Relaxed structures from a DFT study of CH2CO adsorbed on Ir(111) precovered with 15.5 Zn per nm²

They can include metastable forms and reference structures, such as a clean host or a free molecule. Learned potentials proposed many of the starting structures, and made any amorphous part.

A slab (C2H2Ir96OZn16), relaxed in rev-vdW-DF2 with the first 64 atoms held:
117
Lattice="10.9144 0 0 -5.4572 9.4522 0 0 0 30" pbc="T T F"
Ir 1.364 0.788 6
Ir 4.093 0.788 6
Ir 6.822 0.788 6
Ir 9.55 0.788 6
Ir 0 3.151 6
Ir 2.729 3.151 6
Ir 5.457 3.151 6
Ir 8.186 3.151 6
Ir -1.364 5.514 6
Ir 1.364 5.514 6
Ir 4.093 5.514 6
Ir 6.822 5.514 6
Ir -2.729 7.877 6
Ir 0 7.877 6
Ir 2.729 7.877 6
Ir 5.457 7.877 6
Ir 0 0 8.228
Ir 2.729 0 8.228
Ir 5.457 0 8.228
Ir 8.186 0 8.228
Ir -1.364 2.363 8.228
Ir 1.364 2.363 8.228
Ir 4.093 2.363 8.228
Ir 6.822 2.363 8.228
Ir -2.729 4.726 8.228
Ir 0 4.726 8.228
Ir 2.729 4.726 8.228
Ir 5.457 4.726 8.228
Ir -4.093 7.089 8.228
Ir -1.364 7.089 8.228
Ir 1.364 7.089 8.228
Ir 4.093 7.089 8.228
Ir 0 1.575 10.456
Ir 2.729 1.575 10.456
Ir 5.457 1.575 10.456
Ir 8.186 1.575 10.456
Ir -1.364 3.938 10.456
Ir 1.364 3.938 10.456
Ir 4.093 3.938 10.456
Ir 6.822 3.938 10.456
Ir -2.729 6.301 10.456
Ir 0 6.301 10.456
Ir 2.729 6.301 10.456
Ir 5.457 6.301 10.456
Ir -4.093 8.665 10.456
Ir -1.364 8.665 10.456
Ir 1.364 8.665 10.456
Ir 4.093 8.665 10.456
Ir 1.364 0.788 12.684
Ir 4.093 0.788 12.684
Ir 6.822 0.788 12.684
Ir 9.55 0.788 12.684
Ir 0 3.151 12.684
Ir 2.729 3.151 12.684
Ir 5.457 3.151 12.684
Ir 8.186 3.151 12.684
Ir -1.364 5.514 12.684
Ir 1.364 5.514 12.684
Ir 4.093 5.514 12.684
Ir 6.822 5.514 12.684
Ir -2.729 7.877 12.684
Ir 0 7.877 12.684
Ir 2.729 7.877 12.684
Ir 5.457 7.877 12.684
Ir -1.362 2.373 14.897
Ir 1.368 2.361 14.89
Ir 4.098 2.362 14.89
Ir 6.828 2.37 14.895
Ir -2.721 4.73 14.919
Ir 0 4.724 14.904
Ir 2.734 4.726 14.893
Ir 5.467 4.727 14.905
Ir -4.082 7.084 14.921
Ir -1.365 7.083 14.914
Ir 1.359 7.079 14.906
Ir 4.108 7.08 14.905
Ir -5.447 9.443 14.898
Ir -2.726 9.447 14.901
Ir -0.002 9.444 14.902
Ir 2.732 9.448 14.866
Ir 8.194 1.549 17.083
Ir 0.006 1.569 17.096
Ir 2.74 1.581 17.111
Ir 5.469 1.573 17.104
Ir 1.381 3.931 17.111
Ir 4.099 3.932 17.114
Ir 6.828 3.929 17.139
Ir 2.742 6.296 17.114
Ir -4.095 8.668 17.145
Ir -1.346 8.667 17.133
Ir 1.383 8.663 17.1
Ir 4.088 8.665 17.093
Ir -1.356 3.928 17.157
Ir -2.714 6.296 17.186
Ir 0.012 6.295 17.151
Ir 5.474 6.292 17.156
Zn 8.173 3.015 19.24
Zn 4.141 0.85 19.302
Zn 6.832 0.764 19.312
Zn 9.554 0.774 19.308
Zn 1.341 0.859 19.287
Zn 0.043 3.101 19.281
Zn 5.452 3.118 19.304
Zn 2.749 3.16 19.323
Zn 1.428 5.509 19.303
Zn 4.093 5.509 19.31
Zn 0.071 7.909 19.279
Zn 2.735 7.875 19.311
Zn 5.38 7.909 19.266
Zn -2.715 8.085 19.272
Zn -1.245 5.431 19.354
Zn 6.789 5.417 19.366
C -2.966 6.099 20.923
O -2.991 7.39 21.094
C -1.939 5.33 21.484
H -2.071 4.252 21.588
H -1.247 5.81 22.188

A slab (C2H2Ir96OZn16), relaxed in rev-vdW-DF2 with the first 64 atoms held:
117
Lattice="10.9144 0 0 -5.4572 9.4522 0 0 0 30" pbc="T T F"
Ir 1.364 0.788 6
Ir 4.093 0.788 6
Ir 6.822 0.788 6
Ir 9.55 0.788 6
Ir 0 3.151 6
Ir 2.729 3.151 6
Ir 5.457 3.151 6
Ir 8.186 3.151 6
Ir -1.364 5.514 6
Ir 1.364 5.514 6
Ir 4.093 5.514 6
Ir 6.822 5.514 6
Ir -2.729 7.877 6
Ir 0 7.877 6
Ir 2.729 7.877 6
Ir 5.457 7.877 6
Ir 0 0 8.228
Ir 2.729 0 8.228
Ir 5.457 0 8.228
Ir 8.186 0 8.228
Ir -1.364 2.363 8.228
Ir 1.364 2.363 8.228
Ir 4.093 2.363 8.228
Ir 6.822 2.363 8.228
Ir -2.729 4.726 8.228
Ir 0 4.726 8.228
Ir 2.729 4.726 8.228
Ir 5.457 4.726 8.228
Ir -4.093 7.089 8.228
Ir -1.364 7.089 8.228
Ir 1.364 7.089 8.228
Ir 4.093 7.089 8.228
Ir 0 1.575 10.456
Ir 2.729 1.575 10.456
Ir 5.457 1.575 10.456
Ir 8.186 1.575 10.456
Ir -1.364 3.938 10.456
Ir 1.364 3.938 10.456
Ir 4.093 3.938 10.456
Ir 6.822 3.938 10.456
Ir -2.729 6.301 10.456
Ir 0 6.301 10.456
Ir 2.729 6.301 10.456
Ir 5.457 6.301 10.456
Ir -4.093 8.665 10.456
Ir -1.364 8.665 10.456
Ir 1.364 8.665 10.456
Ir 4.093 8.665 10.456
Ir 1.364 0.788 12.684
Ir 4.093 0.788 12.684
Ir 6.822 0.788 12.684
Ir 9.55 0.788 12.684
Ir 0 3.151 12.684
Ir 2.729 3.151 12.684
Ir 5.457 3.151 12.684
Ir 8.186 3.151 12.684
Ir -1.364 5.514 12.684
Ir 1.364 5.514 12.684
Ir 4.093 5.514 12.684
Ir 6.822 5.514 12.684
Ir -2.729 7.877 12.684
Ir 0 7.877 12.684
Ir 2.729 7.877 12.684
Ir 5.457 7.877 12.684
Ir 0.003 0.009 14.897
Ir 8.192 0.007 14.895
Ir -1.357 2.367 14.919
Ir 1.365 2.36 14.904
Ir 4.098 2.363 14.893
Ir 6.831 2.363 14.905
Ir -2.717 4.721 14.921
Ir 0 4.72 14.914
Ir 2.723 4.716 14.907
Ir 5.473 4.717 14.905
Ir -4.082 7.08 14.898
Ir -1.362 7.084 14.901
Ir 1.363 7.081 14.902
Ir 4.096 7.085 14.866
Ir -2.725 9.45 14.89
Ir 0.005 9.451 14.89
Ir 2.745 1.568 17.111
Ir 5.463 1.569 17.114
Ir 8.193 1.566 17.14
Ir 4.106 3.933 17.114
Ir -2.73 6.304 17.145
Ir 0.019 6.304 17.133
Ir 2.747 6.3 17.1
Ir 5.453 6.302 17.093
Ir 4.101 8.638 17.083
Ir -4.087 8.658 17.096
Ir -1.353 8.67 17.111
Ir 1.376 8.662 17.104
Ir 0.009 1.565 17.157
Ir -1.35 3.932 17.187
Ir 1.376 3.932 17.151
Ir 6.838 3.929 17.155
Zn 9.537 0.652 19.24
Zn 1.408 0.738 19.28
Zn 4.114 0.796 19.323
Zn 6.816 0.755 19.305
Zn 2.793 3.146 19.303
Zn 5.457 3.146 19.31
Zn 1.436 5.545 19.279
Zn 4.1 5.512 19.311
Zn 6.744 5.546 19.266
Zn -1.351 5.723 19.272
Zn -2.752 7.948 19.287
Zn 0.048 7.939 19.303
Zn 2.739 7.854 19.312
Zn 5.462 7.863 19.308
Zn 0.119 3.067 19.354
Zn 8.153 3.056 19.366
C -1.602 3.736 20.924
O -1.623 5.027 21.096
C -0.577 2.964 21.484
H -0.715 1.887 21.587
H 0.117 3.439 22.189

A slab (C2H2Ir96OZn16), relaxed in rev-vdW-DF2 with the first 64 atoms held:
117
Lattice="10.9144 0 0 -5.4572 9.4522 0 0 0 30" pbc="T T F"
Ir 1.364 0.788 6
Ir 4.093 0.788 6
Ir 6.822 0.788 6
Ir 9.55 0.788 6
Ir 0 3.151 6
Ir 2.729 3.151 6
Ir 5.457 3.151 6
Ir 8.186 3.151 6
Ir -1.364 5.514 6
Ir 1.364 5.514 6
Ir 4.093 5.514 6
Ir 6.822 5.514 6
Ir -2.729 7.877 6
Ir 0 7.877 6
Ir 2.729 7.877 6
Ir 5.457 7.877 6
Ir 0 0 8.228
Ir 2.729 0 8.228
Ir 5.457 0 8.228
Ir 8.186 0 8.228
Ir -1.364 2.363 8.228
Ir 1.364 2.363 8.228
Ir 4.093 2.363 8.228
Ir 6.822 2.363 8.228
Ir -2.729 4.726 8.228
Ir 0 4.726 8.228
Ir 2.729 4.726 8.228
Ir 5.457 4.726 8.228
Ir -4.093 7.089 8.228
Ir -1.364 7.089 8.228
Ir 1.364 7.089 8.228
Ir 4.093 7.089 8.228
Ir 0 1.575 10.456
Ir 2.729 1.575 10.456
Ir 5.457 1.575 10.456
Ir 8.186 1.575 10.456
Ir -1.364 3.938 10.456
Ir 1.364 3.938 10.456
Ir 4.093 3.938 10.456
Ir 6.822 3.938 10.456
Ir -2.729 6.301 10.456
Ir 0 6.301 10.456
Ir 2.729 6.301 10.456
Ir 5.457 6.301 10.456
Ir -4.093 8.665 10.456
Ir -1.364 8.665 10.456
Ir 1.364 8.665 10.456
Ir 4.093 8.665 10.456
Ir 1.364 0.788 12.684
Ir 4.093 0.788 12.684
Ir 6.822 0.788 12.684
Ir 9.55 0.788 12.684
Ir 0 3.151 12.684
Ir 2.729 3.151 12.684
Ir 5.457 3.151 12.684
Ir 8.186 3.151 12.684
Ir -1.364 5.514 12.684
Ir 1.364 5.514 12.684
Ir 4.093 5.514 12.684
Ir 6.822 5.514 12.684
Ir -2.729 7.877 12.684
Ir 0 7.877 12.684
Ir 2.729 7.877 12.684
Ir 5.457 7.877 12.684
Ir -1.362 2.372 14.896
Ir 1.367 2.36 14.888
Ir 4.097 2.359 14.889
Ir 6.828 2.36 14.887
Ir -2.72 4.735 14.914
Ir 0.003 4.732 14.906
Ir 2.733 4.723 14.889
Ir 5.464 4.725 14.89
Ir -4.075 7.083 14.914
Ir -1.357 7.088 14.932
Ir 1.36 7.083 14.908
Ir 4.099 7.088 14.886
Ir -5.447 9.445 14.892
Ir -2.715 9.442 14.909
Ir -0.002 9.442 14.909
Ir 2.722 9.443 14.897
Ir 0.003 1.567 17.095
Ir 2.736 1.578 17.105
Ir 5.472 1.579 17.101
Ir 8.192 1.568 17.103
Ir -1.354 3.922 17.137
Ir 1.379 3.923 17.101
Ir 4.105 3.933 17.12
Ir 6.825 3.928 17.107
Ir 2.754 6.297 17.094
Ir 5.462 6.293 17.107
Ir -4.101 8.67 17.117
Ir 1.376 8.658 17.14
Ir 4.099 8.661 17.103
Ir -2.713 6.295 17.207
Ir 0.017 6.29 17.176
Ir -1.349 8.665 17.194
Zn 1.506 5.456 19.232
Zn 1.328 0.841 19.288
Zn 6.839 0.802 19.302
Zn 9.544 0.782 19.302
Zn 4.115 0.88 19.266
Zn 0.028 3.09 19.278
Zn 2.748 3.14 19.323
Zn 8.17 3.102 19.299
Zn 5.474 3.151 19.322
Zn 4.129 5.503 19.322
Zn 6.784 5.475 19.284
Zn 2.775 7.873 19.298
Zn 5.406 7.877 19.297
Zn -2.884 7.983 19.287
Zn -1.35 5.378 19.354
Zn 0.115 7.892 19.369
C -1.028 7.205 20.934
O -2.144 7.848 21.111
H 0.137 5.498 21.549
C -0.87 5.915 21.462
H -1.618 5.539 22.172

A slab (C2H2Ir96OZn16), relaxed in rev-vdW-DF2 with the first 64 atoms held:
117
Lattice="10.9144 0 0 -5.4572 9.4522 0 0 0 30" pbc="T T F"
Ir 1.364 0.788 6
Ir 4.093 0.788 6
Ir 6.822 0.788 6
Ir 9.55 0.788 6
Ir 0 3.151 6
Ir 2.729 3.151 6
Ir 5.457 3.151 6
Ir 8.186 3.151 6
Ir -1.364 5.514 6
Ir 1.364 5.514 6
Ir 4.093 5.514 6
Ir 6.822 5.514 6
Ir -2.729 7.877 6
Ir 0 7.877 6
Ir 2.729 7.877 6
Ir 5.457 7.877 6
Ir 0 0 8.228
Ir 2.729 0 8.228
Ir 5.457 0 8.228
Ir 8.186 0 8.228
Ir -1.364 2.363 8.228
Ir 1.364 2.363 8.228
Ir 4.093 2.363 8.228
Ir 6.822 2.363 8.228
Ir -2.729 4.726 8.228
Ir 0 4.726 8.228
Ir 2.729 4.726 8.228
Ir 5.457 4.726 8.228
Ir -4.093 7.089 8.228
Ir -1.364 7.089 8.228
Ir 1.364 7.089 8.228
Ir 4.093 7.089 8.228
Ir 0 1.575 10.456
Ir 2.729 1.575 10.456
Ir 5.457 1.575 10.456
Ir 8.186 1.575 10.456
Ir -1.364 3.938 10.456
Ir 1.364 3.938 10.456
Ir 4.093 3.938 10.456
Ir 6.822 3.938 10.456
Ir -2.729 6.301 10.456
Ir 0 6.301 10.456
Ir 2.729 6.301 10.456
Ir 5.457 6.301 10.456
Ir -4.093 8.665 10.456
Ir -1.364 8.665 10.456
Ir 1.364 8.665 10.456
Ir 4.093 8.665 10.456
Ir 1.364 0.788 12.684
Ir 4.093 0.788 12.684
Ir 6.822 0.788 12.684
Ir 9.55 0.788 12.684
Ir 0 3.151 12.684
Ir 2.729 3.151 12.684
Ir 5.457 3.151 12.684
Ir 8.186 3.151 12.684
Ir -1.364 5.514 12.684
Ir 1.364 5.514 12.684
Ir 4.093 5.514 12.684
Ir 6.822 5.514 12.684
Ir -2.729 7.877 12.684
Ir 0 7.877 12.684
Ir 2.729 7.877 12.684
Ir 5.457 7.877 12.684
Ir 0.008 -0.001 14.873
Ir -1.358 2.368 14.901
Ir 1.37 2.372 14.906
Ir 4.096 2.36 14.895
Ir 6.825 2.36 14.89
Ir -2.723 4.724 14.904
Ir 0.002 4.726 14.909
Ir 2.73 4.726 14.904
Ir 5.461 4.724 14.891
Ir -4.081 7.084 14.903
Ir -1.358 7.081 14.91
Ir 1.362 7.082 14.911
Ir 4.089 7.085 14.896
Ir -2.715 9.445 14.907
Ir 0.006 9.446 14.905
Ir 2.729 9.443 14.897
Ir 0.012 1.56 17.102
Ir 2.74 1.57 17.124
Ir 5.466 1.573 17.119
Ir 8.194 1.566 17.1
Ir -1.362 3.924 17.146
Ir 1.37 3.935 17.143
Ir 4.105 3.93 17.116
Ir 6.82 3.926 17.108
Ir -2.727 6.293 17.146
Ir 2.743 6.302 17.14
Ir 5.462 6.298 17.104
Ir -4.09 8.665 17.102
Ir -1.353 8.655 17.141
Ir 1.384 8.659 17.141
Ir 4.119 8.669 17.092
Ir 0.001 6.292 17.158
Zn 1.378 0.784 19.312
Zn 4.099 0.797 19.317
Zn 6.851 0.8 19.31
Zn 9.581 0.801 19.31
Zn 0.019 3.092 19.288
Zn 2.749 3.134 19.316
Zn 5.452 3.136 19.319
Zn 8.146 3.082 19.287
Zn -1.501 5.418 19.32
Zn 1.482 5.494 19.312
Zn 4.127 5.514 19.308
Zn 6.755 5.495 19.287
Zn -2.759 7.905 19.284
Zn 2.865 7.945 19.272
Zn 5.494 7.88 19.309
Zn 0.05 7.977 19.317
O 0.537 6.602 20.739
C -0.636 5.914 21.042
C -1.006 5.695 22.31
H -1.925 5.152 22.531
H -0.401 6.055 23.148

A slab (C2H2Ir96OZn16), relaxed in rev-vdW-DF2 with the first 64 atoms held:
117
Lattice="10.9144 0 0 -5.4572 9.4522 0 0 0 30" pbc="T T F"
Ir 1.364 0.788 6
Ir 4.093 0.788 6
Ir 6.822 0.788 6
Ir 9.55 0.788 6
Ir 0 3.151 6
Ir 2.729 3.151 6
Ir 5.457 3.151 6
Ir 8.186 3.151 6
Ir -1.364 5.514 6
Ir 1.364 5.514 6
Ir 4.093 5.514 6
Ir 6.822 5.514 6
Ir -2.729 7.877 6
Ir 0 7.877 6
Ir 2.729 7.877 6
Ir 5.457 7.877 6
Ir 0 0 8.228
Ir 2.729 0 8.228
Ir 5.457 0 8.228
Ir 8.186 0 8.228
Ir -1.364 2.363 8.228
Ir 1.364 2.363 8.228
Ir 4.093 2.363 8.228
Ir 6.822 2.363 8.228
Ir -2.729 4.726 8.228
Ir 0 4.726 8.228
Ir 2.729 4.726 8.228
Ir 5.457 4.726 8.228
Ir -4.093 7.089 8.228
Ir -1.364 7.089 8.228
Ir 1.364 7.089 8.228
Ir 4.093 7.089 8.228
Ir 0 1.575 10.456
Ir 2.729 1.575 10.456
Ir 5.457 1.575 10.456
Ir 8.186 1.575 10.456
Ir -1.364 3.938 10.456
Ir 1.364 3.938 10.456
Ir 4.093 3.938 10.456
Ir 6.822 3.938 10.456
Ir -2.729 6.301 10.456
Ir 0 6.301 10.456
Ir 2.729 6.301 10.456
Ir 5.457 6.301 10.456
Ir -4.093 8.665 10.456
Ir -1.364 8.665 10.456
Ir 1.364 8.665 10.456
Ir 4.093 8.665 10.456
Ir 1.364 0.788 12.684
Ir 4.093 0.788 12.684
Ir 6.822 0.788 12.684
Ir 9.55 0.788 12.684
Ir 0 3.151 12.684
Ir 2.729 3.151 12.684
Ir 5.457 3.151 12.684
Ir 8.186 3.151 12.684
Ir -1.364 5.514 12.684
Ir 1.364 5.514 12.684
Ir 4.093 5.514 12.684
Ir 6.822 5.514 12.684
Ir -2.729 7.877 12.684
Ir 0 7.877 12.684
Ir 2.729 7.877 12.684
Ir 5.457 7.877 12.684
Ir 2.737 0.006 14.905
Ir 5.46 0.01 14.914
Ir -1.363 2.362 14.885
Ir 1.38 2.358 14.91
Ir 4.098 2.361 14.931
Ir 6.813 2.355 14.914
Ir 0.016 4.718 14.9
Ir 2.74 4.716 14.911
Ir 5.453 4.715 14.908
Ir 8.184 4.717 14.89
Ir -4.087 7.085 14.888
Ir -1.355 7.098 14.895
Ir 1.367 7.087 14.887
Ir 4.098 7.086 14.89
Ir -5.453 9.449 14.888
Ir 2.731 9.451 14.892
Ir -0.006 1.571 17.092
Ir 8.203 1.567 17.108
Ir -1.35 3.934 17.102
Ir 1.375 3.93 17.142
Ir 6.848 3.943 17.118
Ir -2.714 6.293 17.093
Ir 0.012 6.292 17.106
Ir 2.733 6.305 17.1
Ir 5.47 6.304 17.104
Ir -4.088 8.649 17.099
Ir -1.356 8.648 17.136
Ir 1.379 8.653 17.107
Ir 4.102 8.658 17.124
Ir 2.732 1.563 17.176
Ir 5.461 1.569 17.208
Ir 4.098 3.939 17.194
Zn 1.241 0.728 19.231
Zn 6.878 0.751 19.282
Zn 9.536 0.778 19.322
Zn -0.025 3.145 19.297
Zn 8.258 3.154 19.296
Zn 5.633 3.258 19.288
Zn -1.34 5.508 19.302
Zn 1.368 5.528 19.3
Zn 4.092 5.608 19.264
Zn 6.88 5.568 19.291
Zn -2.737 7.815 19.28
Zn 0.033 7.83 19.296
Zn 2.733 7.878 19.32
Zn 5.463 7.865 19.326
Zn 4.095 0.651 19.357
Zn 2.638 3.164 19.371
C 3.782 2.478 20.935
O 4.901 3.117 21.113
C 3.616 1.192 21.469
H 2.608 0.779 21.554
H 4.362 0.814 22.179
